Relaxed structures from a DFT study of In on Zn's site at the I1 stacking fault on (0001) in ZnO (P63mc)

They can include metastable forms and reference structures, such as a clean host or a free molecule. Learned potentials proposed many of the starting structures, and made any amorphous part.

A guest at one site (InO108Zn107, charge +1), relaxed in r2SCAN:
216
Lattice="9.7068 -5.6042 0 0 11.2085 0 -1.6178 0.934 23.4646" pbc="T T T"
Zn 8.083 -2.799 0.003
Zn 3.235 -0.047 0.045
Zn 6.473 -0.001 0.005
Zn 9.701 0.003 0.003
Zn 1.577 2.825 0.044
Zn 4.894 2.825 0.045
Zn 8.095 2.805 0.003
Zn 3.235 5.606 0.005
Zn 6.477 5.607 0.003
Zn 9.705 5.603 0.005
Zn 1.618 8.399 0.003
Zn 4.853 8.399 0.003
O 4.853 -2.801 1.969
O 8.09 -2.802 1.969
O 0.001 0.001 1.97
O 3.235 -0.002 1.991
O 6.47 0.001 1.97
O 1.616 2.803 1.991
O 4.854 2.803 1.991
O 8.088 2.802 1.969
O 0.001 5.603 1.969
O 3.235 5.603 1.97
O 6.47 5.603 1.969
O 1.618 8.408 1.969
Zn 6.471 -3.736 2.612
Zn 4.86 -0.938 2.625
Zn 8.09 -0.934 2.613
Zn -0.008 1.864 2.624
Zn 3.235 1.868 2.629
Zn 6.478 1.864 2.625
Zn 1.617 4.679 2.624
Zn 4.853 4.679 2.624
Zn 8.088 4.67 2.613
Zn 0 7.472 2.612
Zn 3.235 7.473 2.613
Zn 1.61 10.27 2.624
O 6.471 -3.736 4.58
O 4.854 -0.934 4.589
O 8.089 -0.934 4.581
O -0.001 1.868 4.588
O 3.235 1.869 4.593
O 6.472 1.868 4.589
O 1.617 4.671 4.588
O 4.853 4.672 4.589
O 8.089 4.671 4.581
O 0 7.472 4.58
O 3.235 7.472 4.581
O 1.616 10.274 4.589
Zn 8.087 -2.801 5.221
Zn -0.002 0 5.225
Zn 3.235 -0.001 5.225
Zn 6.473 -0.001 5.225
Zn 1.616 2.803 5.226
Zn 4.854 2.803 5.225
Zn 8.091 2.804 5.221
Zn -0.002 5.605 5.221
Zn 3.235 5.606 5.225
Zn 6.473 5.606 5.222
Zn 1.618 8.404 5.222
Zn 4.853 8.404 5.221
O 4.853 -2.803 7.192
O 8.089 -2.802 7.192
O 0 0.001 7.195
O 3.235 0.001 7.195
O 6.471 0 7.195
O 1.617 2.802 7.196
O 4.852 2.802 7.195
O 8.089 2.802 7.192
O 0 5.603 7.192
O 3.234 5.604 7.195
O 6.471 5.605 7.193
O 1.617 8.406 7.193
Zn 6.472 -3.735 7.822
Zn 1.617 -0.934 7.823
Zn 4.852 -0.934 7.822
Zn 8.09 -0.935 7.824
Zn 0 1.869 7.827
Zn 3.234 1.869 7.827
Zn 6.471 1.869 7.822
Zn 1.617 4.67 7.827
Zn 4.853 4.671 7.823
Zn 8.089 4.67 7.823
Zn 0 7.471 7.822
Zn 3.235 7.472 7.823
O 6.474 -3.734 9.797
O 4.85 -0.933 9.798
O 8.089 -0.934 9.798
O 0.001 1.869 9.803
O 3.234 1.869 9.803
O 6.469 1.87 9.798
O 1.617 4.668 9.803
O 4.854 4.67 9.798
O 8.092 4.671 9.798
O -0.001 7.468 9.797
O 3.236 7.469 9.798
O 1.617 10.273 9.798
Zn 4.853 -2.802 10.418
Zn 8.091 -2.801 10.426
Zn 0.002 0 10.426
Zn 3.233 0 10.425
Zn 6.469 0.001 10.417
Zn 1.617 2.802 10.433
Zn 4.851 2.804 10.425
Zn 8.089 2.802 10.418
Zn -0.001 5.602 10.426
Zn 3.236 5.601 10.426
Zn 6.473 5.605 10.417
Zn 1.617 8.404 10.417
O 4.853 -2.802 12.403
O 8.093 -2.799 12.413
O 0.004 0.002 12.412
O 3.23 0.002 12.412
O 6.469 0.001 12.401
O 1.617 2.802 12.421
O 4.849 2.805 12.412
O 8.089 2.802 12.403
O -0.001 5.599 12.413
O 3.236 5.599 12.412
O 6.473 5.605 12.402
O 1.617 8.404 12.402
Zn 8.089 -4.671 13.019
Zn 6.469 -1.866 13.018
Zn 1.617 0.936 13.042
Zn 4.853 0.934 13.019
Zn 8.086 0.934 13.018
Zn 0.001 3.735 13.042
Zn 3.233 3.735 13.042
Zn 6.472 3.738 13.018
Zn 1.617 6.538 13.019
Zn 4.855 6.538 13.018
Zn 0.001 9.338 13.018
Zn 3.234 9.338 13.018
O 6.469 -1.866 15.002
O 1.617 0.939 15.034
O 4.855 0.932 15.002
O 8.085 0.934 15.002
O 0.004 3.733 15.035
O 3.23 3.733 15.034
O 6.473 3.738 15.001
O 1.617 6.54 15.003
O 4.856 6.538 15.002
O 8.086 6.536 15.003
O 0.001 9.337 15.001
O 3.234 9.337 15.001
Zn 4.853 -2.803 15.613
Zn 8.077 -2.808 15.611
Zn 3.245 -0.008 15.611
Zn 6.471 -0.001 15.619
Zn 4.864 2.796 15.611
Zn 8.088 2.801 15.613
Zn -0.002 5.616 15.611
Zn 3.237 5.616 15.611
Zn 6.47 5.603 15.619
Zn 1.617 8.406 15.619
Zn -0.01 11.2 15.611
Zn 1.617 2.801 15.655
O 4.853 -2.803 17.597
O 8.072 -2.81 17.602
O 3.25 -0.012 17.601
O 6.47 0 17.604
O 4.87 2.795 17.601
O 8.089 2.801 17.596
O -0.003 5.621 17.602
O 3.238 5.621 17.602
O 6.472 5.604 17.604
O 1.617 8.404 17.604
O -0.015 11.196 17.601
O 1.617 2.801 17.685
Zn 6.458 -1.864 18.218
Zn 1.618 0.885 18.16
Zn 4.858 0.931 18.225
Zn 8.078 0.942 18.218
Zn 6.484 3.74 18.218
Zn -0.042 3.76 18.16
Zn 3.277 3.76 18.16
Zn 1.617 6.543 18.225
Zn 4.864 6.546 18.218
Zn 8.084 6.535 18.225
Zn -0.003 9.326 18.218
Zn 3.238 9.326 18.218
O 8.106 -4.661 20.213
O 6.448 -1.852 20.202
O 1.617 0.842 20.183
O 4.835 0.944 20.213
O 8.063 0.944 20.202
O -0.079 3.781 20.183
O 3.314 3.781 20.184
O 6.494 3.752 20.202
O 1.617 6.517 20.213
O 4.879 6.549 20.202
O 0.003 9.311 20.202
O 3.232 9.311 20.202
Zn 4.853 -2.803 20.848
Zn 6.459 0.006 20.846
In 1.617 2.801 20.807
Zn 8.089 2.801 20.848
Zn 6.483 5.61 20.846
Zn 1.617 8.391 20.846
Zn 8.015 -2.807 20.853
Zn 3.275 -0.063 20.853
Zn 4.927 2.797 20.853
Zn -0.034 5.669 20.853
Zn 3.269 5.669 20.853
Zn -0.041 11.146 20.853
O 4.853 -2.802 22.821
O 8.092 -2.801 22.819
O 0.003 0.002 22.819
O 3.233 0.002 22.819
O 6.469 0.001 22.819
O 4.85 2.803 22.819
O 8.089 2.802 22.821
O 0 5.601 22.819
O 3.235 5.601 22.819
O 6.473 5.605 22.819
O 1.618 8.404 22.819
O 1.618 2.802 22.878

A guest at one site (InO108Zn107, charge +1), relaxed in r2SCAN:
216
Lattice="9.7068 -5.6042 0 0 11.2085 0 -1.6178 0.934 23.4646" pbc="T T T"
O 4.856 -2.804 1.961
O 8.092 -2.804 1.961
O 0.001 0 2.019
O 3.233 -0.002 1.961
O 6.472 0 1.962
O 1.616 2.8 1.961
O 4.852 2.801 1.961
O 8.09 2.805 1.961
O 0 5.606 1.961
O 3.236 5.604 1.962
O 6.475 5.602 1.96
O 1.618 8.409 1.961
Zn 6.47 -3.736 2.611
Zn 4.86 -0.938 2.609
Zn 8.089 -0.927 2.609
Zn 3.238 1.869 2.611
Zn 6.466 1.864 2.609
Zn 1.618 4.677 2.609
Zn 4.848 4.666 2.609
Zn 0.001 7.47 2.611
Zn 3.242 7.469 2.609
Zn 1.659 -0.958 2.651
Zn 0 1.915 2.65
Zn 8.049 4.646 2.651
O 6.472 -3.737 4.576
O 1.619 -0.935 4.598
O 4.852 -0.934 4.575
O 8.089 -0.936 4.575
O 0 1.869 4.597
O 3.235 1.867 4.576
O 6.472 1.869 4.575
O 1.618 4.669 4.575
O 4.855 4.67 4.575
O 8.088 4.669 4.597
O 0 7.473 4.576
O 3.234 7.473 4.575
Zn 4.853 -2.802 5.219
Zn 8.082 -2.798 5.23
Zn 0 0 5.236
Zn 3.243 0.004 5.231
Zn 6.471 0 5.218
Zn 1.625 2.806 5.23
Zn 4.854 2.802 5.219
Zn 8.089 2.794 5.23
Zn 0 5.603 5.219
Zn 3.236 5.604 5.218
Zn 6.464 5.608 5.23
Zn 1.618 8.398 5.231
O 4.853 -2.803 7.187
O 8.087 -2.802 7.194
O -0.001 0 7.199
O 3.236 0.001 7.195
O 6.47 -0.001 7.186
O 1.618 2.803 7.195
O 4.853 2.802 7.187
O 8.088 2.801 7.195
O -0.001 5.604 7.187
O 3.235 5.604 7.186
O 6.47 5.605 7.195
O 1.617 8.405 7.195
Zn 6.469 -3.735 7.831
Zn 1.618 -0.935 7.831
Zn 4.854 -0.936 7.827
Zn 8.088 -0.932 7.827
Zn -0.001 1.87 7.832
Zn 3.236 1.869 7.831
Zn 6.468 1.866 7.827
Zn 1.617 4.672 7.827
Zn 4.851 4.669 7.827
Zn 8.086 4.669 7.832
Zn -0.001 7.47 7.831
Zn 3.237 7.471 7.827
O 6.47 -3.736 9.801
O 1.616 -0.933 9.801
O 4.852 -0.935 9.798
O 8.088 -0.935 9.798
O -0.001 1.869 9.802
O 3.236 1.87 9.801
O 6.471 1.867 9.798
O 1.618 4.671 9.798
O 4.854 4.671 9.798
O 8.088 4.67 9.802
O -0.002 7.471 9.801
O 3.235 7.473 9.798
Zn 4.852 -2.802 10.433
Zn 8.088 -2.803 10.433
Zn -0.002 0.001 10.434
Zn 3.234 0.001 10.429
Zn 6.47 -0.002 10.429
Zn 1.617 2.803 10.432
Zn 4.855 2.803 10.43
Zn 8.088 2.802 10.432
Zn -0.001 5.602 10.43
Zn 3.236 5.605 10.429
Zn 6.471 5.605 10.433
Zn 1.616 8.406 10.429
O 4.854 -2.803 12.413
O 8.088 -2.805 12.414
O -0.003 0.001 12.414
O 3.233 0.001 12.41
O 6.47 -0.003 12.41
O 1.615 2.801 12.413
O 4.855 2.803 12.411
O 8.088 2.803 12.413
O -0.001 5.601 12.41
O 3.237 5.605 12.41
O 6.472 5.605 12.414
O 1.615 8.407 12.41
Zn 8.088 -4.67 13.045
Zn 3.234 -1.868 13.029
Zn 6.472 -1.87 13.038
Zn 1.615 0.933 13.037
Zn 4.853 0.934 13.029
Zn 8.088 0.933 13.029
Zn -0.003 3.734 13.038
Zn 3.235 3.736 13.029
Zn 6.471 3.739 13.038
Zn 1.617 6.538 13.029
Zn 4.855 6.537 13.038
Zn -0.001 9.342 13.037
O 8.088 -4.67 15.028
O 3.236 -1.869 15.008
O 6.475 -1.871 15.019
O 1.613 0.931 15.019
O 4.853 0.934 15.009
O 8.088 0.935 15.008
O -0.006 3.734 15.019
O 3.234 3.735 15.008
O 6.47 3.741 15.019
O 1.617 6.538 15.009
O 4.857 6.535 15.019
O 0 9.345 15.019
Zn 4.852 -2.802 15.625
Zn 8.088 -2.805 15.648
Zn -0.003 0.001 15.648
Zn 3.236 -0.002 15.624
Zn 6.471 0.002 15.624
Zn 1.618 2.802 15.624
Zn 4.851 2.802 15.624
Zn 8.088 2.801 15.624
Zn -0.002 5.606 15.624
Zn 3.233 5.602 15.624
Zn 6.472 5.605 15.648
Zn 1.619 8.406 15.624
O 4.851 -2.801 17.608
O 8.089 -2.808 17.641
O -0.005 0.003 17.641
O 3.237 -0.003 17.607
O 6.472 0.003 17.607
O 1.62 2.803 17.608
O 4.85 2.801 17.607
O 8.089 2.799 17.608
O -0.001 5.607 17.607
O 3.233 5.602 17.607
O 6.476 5.607 17.641
O 1.621 8.406 17.607
Zn 3.234 -1.868 18.224
Zn 6.461 -1.861 18.217
Zn 1.629 0.939 18.217
Zn 4.853 0.934 18.219
Zn 8.089 0.933 18.224
Zn 0.01 3.743 18.217
Zn 3.236 3.736 18.224
Zn 6.469 3.723 18.217
Zn 1.617 6.538 18.219
Zn 4.841 6.543 18.217
Zn 0.001 9.328 18.217
Zn 8.089 -4.67 18.261
O 3.237 -1.869 20.21
O 6.457 -1.857 20.208
O 1.635 0.94 20.207
O 4.854 0.934 20.202
O 8.089 0.935 20.21
O 0.015 3.747 20.207
O 3.235 3.735 20.21
O 6.469 3.718 20.207
O 1.618 6.538 20.202
O 4.836 6.544 20.207
O 0.003 9.322 20.207
O 8.089 -4.671 20.292
Zn 4.849 -2.8 20.831
Zn 8.089 -2.754 20.766
Zn 0.043 -0.025 20.766
Zn 3.249 -0.005 20.824
Zn 6.469 0.013 20.824
Zn 1.623 2.804 20.831
Zn 4.843 2.793 20.824
Zn 8.089 2.796 20.831
Zn 0.002 5.617 20.824
Zn 3.223 5.599 20.824
Zn 6.429 5.579 20.766
Zn 1.629 8.397 20.824
O 4.872 -2.813 22.819
O 8.09 -2.711 22.79
O 0.079 -0.046 22.789
O 3.259 -0.018 22.808
O 6.475 0.028 22.808
O 1.6 2.791 22.819
O 4.828 2.791 22.808
O 8.09 2.823 22.819
O -0.003 5.632 22.808
O 3.213 5.587 22.808
O 6.393 5.558 22.79
O 1.645 8.395 22.808
In 8.09 -4.67 23.413
Zn 3.249 -1.876 23.452
Zn 6.432 -1.806 23.459
Zn 1.692 0.937 23.459
Zn 4.854 0.934 23.454
Zn 3.224 3.729 23.452
Zn 6.438 3.67 23.459
Zn 0.041 3.798 23.459
Zn 1.619 6.538 23.455
Zn 4.78 6.542 23.459
Zn -1.617 6.552 23.453
Zn 0.034 9.274 23.459
